Relaxed structures from a DFT study of B on Al's site in YAl3N4 (Cm)

They can include metastable forms and reference structures, such as a clean host or a free molecule. Learned potentials proposed many of the starting structures, and made any amorphous part.

A periodic cell (Al26BN36Y9, charge -3, net moment 1 μB), relaxed in DD-RSH-CAM:
72
Lattice="0 -9.8123 0 9.1326 0 5.0285 -8.6343 -4.9061 5.0669" pbc="T T T"
Y -0.002 -6.485 0.044
N -0.065 -8.151 1.309
N -0.071 -4.829 1.414
N 0.07 -1.659 1.401
Al 1.717 -8.109 1.953
Al 1.704 -4.917 2.039
Al 1.816 -1.577 2.05
Al -1.382 -11.421 2.5
Al -1.402 -8.175 2.523
Al -1.465 -4.844 2.642
Al 5.135 -6.428 2.99
N 5.012 -1.735 3.284
N -1.214 -9.807 3.489
N -1.252 -6.573 3.511
N 4.907 -4.643 3.521
N -1.294 -3.139 3.596
N -4.694 -13.005 3.93
N -4.671 -9.809 3.95
N 1.284 -8.152 3.876
N -4.652 -6.538 3.95
N 1.252 -4.878 3.932
N 1.388 -11.4 3.953
N 4.944 -9.268 3.959
N 7.077 -6.589 3.977
Al -5.671 -11.408 4.41
Al 0.43 -9.788 4.445
Al -5.52 -8.168 4.437
Al -5.562 -4.873 4.388
Al 0.379 -6.538 4.453
Al 0.392 -3.212 4.478
Al 6.505 -1.657 4.516
Al 6.409 -4.781 4.611
Al 6.432 -8.408 4.663
Y 3.317 -8.126 4.797
Y 3.453 -11.274 4.878
Y 3.259 -4.914 4.921
Y -2.734 -9.919 5.053
Y -8.537 -8.151 5.101
Y -2.756 -6.44 5.101
Y -8.377 -4.908 5.127
Y -2.859 -13.169 5.205
N -6.34 -11.381 6.188
N -6.206 -4.86 6.23
N 3.362 -3.174 6.226
N 3.3 -9.735 6.344
N -2.498 -8.23 6.28
N 3.359 -6.553 6.308
N -2.516 -11.473 6.506
N 0.109 -9.801 6.481
N -5.847 -8.163 6.504
N 0.122 -6.558 6.478
N 5.982 -4.856 6.548
N 0.119 -3.275 6.483
N 6.004 -1.613 6.49
N 6.014 -8.179 6.601
N -2.585 -4.929 6.746
Al -0.789 -11.468 7.141
Al 4.976 -9.763 7.105
Al -0.837 -8.191 7.106
Al 5.018 -6.53 7.112
Al 4.997 -3.224 7.112
Al -0.754 -4.924 7.203
Al 1.853 -9.782 7.418
Al -3.939 -8.176 7.421
Al 1.906 -6.545 7.413
Al 1.897 -3.23 7.364
B -3.327 -5.245 7.962
N 2.018 -4.875 8.31
N 1.87 -11.43 8.364
N 2.006 -8.154 8.453
N -1.264 -8.186 9.025
N -1.129 -5.014 9.082
